Relaxed point defects in Zr2SeSO2 (P4mm)

Each is one defect in a periodic cell, named by the atoms that it adds and removes. Nearby atoms may have rearranged, and its site needn't be the most stable one. Unless it was free, the lattice is the bulk crystal's, which may come from another functional.

One interstitial H atom (HO16S8Se8Zr16, charge +1), loosely relaxed in r2SCAN+rVV10:
49
Lattice="0 7.2514 -6.5224 7.2514 0 -6.5224 -7.2514 0 -6.5224" pbc="T T T"
S 0.002 3.659 -15.468
S 3.631 7.248 -15.457
H 0 5.951 -15.406
Zr -1.899 5.402 -14.257
Zr 1.901 5.399 -14.258
O -0.002 1.826 -13.096
O -1.827 3.621 -13.072
O 1.824 3.62 -13.065
O -3.654 5.428 -13.066
O 3.654 5.427 -13.062
O -0.001 5.455 -13.123
O -1.823 7.241 -13.1
O 1.824 7.239 -13.1
Zr -0.002 0.003 -11.897
Zr 0 7.244 -11.85
Zr -3.637 3.617 -11.811
Zr -0.003 3.633 -11.842
Zr 3.634 3.619 -11.809
Se -1.815 1.818 -10.624
Se 1.809 1.813 -10.622
Se -5.425 5.437 -10.624
Se -1.813 5.438 -10.629
Se 1.811 5.436 -10.63
Se 5.426 5.442 -10.622
S 0.003 0.05 -9.06
S -3.634 0 -8.932
S -3.619 3.619 -8.926
S -0.002 3.613 -8.936
S 3.621 3.619 -8.934
S 0 7.25 -8.934
Zr -5.436 1.808 -7.794
Zr -1.856 1.827 -7.761
Zr 1.854 1.824 -7.762
Zr 5.434 1.808 -7.798
Zr -1.8 5.433 -7.802
Zr 1.799 5.432 -7.805
O -5.441 0.001 -6.564
O 5.439 0.001 -6.565
O 0.001 1.784 -6.596
O -1.81 3.617 -6.55
O 1.812 3.617 -6.555
O 0 5.431 -6.562
O -3.634 1.813 -6.543
O 3.633 1.812 -6.548
Zr -3.632 0.002 -5.302
Zr 3.63 0 -5.302
Zr 0.001 3.617 -5.326
Se -1.805 1.811 -4.102
Se 1.805 1.809 -4.102

One interstitial H atom (HO16S8Se8Zr16, charge -1), loosely relaxed in r2SCAN+rVV10:
49
Lattice="0 7.2514 -6.5224 7.2514 0 -6.5224 -7.2514 0 -6.5224" pbc="T T T"
Zr -0.022 7.247 -18.342
S -0.294 7.246 -15.464
S 0.013 3.635 -15.438
H 1.814 7.248 -15.191
Zr 1.822 5.559 -14.358
Zr -1.829 5.439 -14.322
O 0.002 1.804 -13.057
O -1.812 3.623 -13.071
O -3.626 5.441 -13.061
O 0.007 5.446 -13.07
O 3.625 5.445 -13.075
O -5.438 7.247 -13.056
O -1.821 7.248 -13.053
O 5.448 7.248 -13.053
O 1.812 3.614 -13.05
O 1.814 7.248 -13.019
Zr -3.636 3.623 -11.851
Zr 0.011 3.627 -11.851
Zr 3.614 3.626 -11.848
Zr -3.605 7.247 -11.82
Zr -0.008 7.246 -11.821
Zr 3.634 7.248 -11.821
Se -1.844 1.837 -10.627
Se 1.816 1.756 -10.598
Se -1.782 5.408 -10.627
Se 1.816 5.422 -10.61
Se 5.407 5.403 -10.625
Se -5.438 5.49 -10.595
S -3.669 -0.001 -8.921
S 3.921 0.003 -8.942
S -3.64 3.636 -8.919
S 0.015 3.605 -8.92
S 3.615 3.605 -8.916
S 0.044 7.249 -8.921
Zr 1.807 1.685 -7.834
Zr -5.443 1.814 -7.771
Zr -1.838 1.806 -7.797
Zr 5.458 1.805 -7.797
Zr -1.785 5.438 -7.799
Zr 1.819 5.428 -7.774
O -1.812 3.622 -6.554
O -3.629 1.803 -6.537
O 0.002 1.799 -6.549
O 3.621 1.799 -6.544
O 1.814 3.634 -6.525
O 0.004 5.442 -6.54
Zr 0.012 3.625 -5.325
Se -1.781 1.843 -4.106
Se 1.812 1.824 -4.087

One interstitial H atom (HO16S8Se8Zr16, atomic moments summing to 0.6 μB), relaxed in r2SCAN+rVV10:
49
Lattice="0 7.2514 -6.5224 7.2514 0 -6.5224 -7.2514 0 -6.5224" pbc="T T T"
Zr -0.009 7.25 -18.358
S -0.126 7.245 -15.472
S 3.754 7.249 -15.473
S 0.003 3.625 -15.443
S -3.642 7.248 -15.443
H 1.819 7.248 -15.325
Zr -1.822 5.433 -14.304
Zr 1.817 5.445 -14.298
O 0 1.807 -13.063
O -1.812 3.623 -13.063
O 1.813 3.616 -13.061
O -3.625 5.438 -13.062
O 0.004 5.436 -13.068
O 3.626 5.436 -13.07
O -5.438 7.249 -13.063
O -1.81 7.248 -13.068
O 1.814 7.248 -13.059
O 5.436 7.249 -13.068
Zr -3.627 3.624 -11.829
Zr 0.002 3.622 -11.829
Zr 3.623 3.621 -11.827
Zr -3.617 7.249 -11.836
Zr 0.001 7.248 -11.825
Zr 3.626 7.25 -11.824
Se -1.825 1.819 -10.614
Se 1.814 1.8 -10.607
Se -5.439 5.448 -10.606
Se -1.8 5.428 -10.615
Se 1.815 5.429 -10.612
Se 5.426 5.425 -10.616
S -3.629 3.626 -8.92
S 0.005 3.62 -8.919
S 3.624 3.62 -8.92
S 0.017 7.247 -8.92
Zr -5.441 1.807 -7.781
Zr -1.828 1.813 -7.78
Zr 1.81 1.799 -7.776
Zr 5.45 1.812 -7.782
Zr -1.795 5.431 -7.779
Zr 1.817 5.437 -7.78
O -3.626 1.807 -6.541
O 0.001 1.809 -6.548
O 3.623 1.809 -6.547
O -1.812 3.622 -6.542
O 1.814 3.628 -6.538
O 0.002 5.438 -6.539
Zr 0.002 3.624 -5.304
Se -1.801 1.818 -4.094
Se 1.812 1.816 -4.089
